Relaxed structures from a DFT study of IrI3 (Fddd)

They can include metastable forms and reference structures, such as a clean host or a free molecule. Learned potentials proposed many of the starting structures, and made any amorphous part.

A crystal (IrI3), relaxed in rev-vdW-DF2:
{"group": "C2/m", "cell": {"a": 6.862, "b": 11.889, "c": 6.861, "beta": 107.83}, "sites": [["I", "4i", 0.2178, 0, 0.231], ["I", "8j", 0.246, 0.3238, 0.2292], ["Ir", "4g", 0, 0.1666, 0]]}

A crystal (IrI3), relaxed in rev-vdW-DF2:
{"group": "Fddd", "origin": 2, "cell": {"a": 8.01, "b": 11.223, "c": 23.635}, "sites": [["I", "16e", 0.1021, 0.375, 0.875], ["I", "32h", 0.1162, 0.3639, 0.7129], ["Ir", "16g", 0.125, 0.125, 0.5415]]}
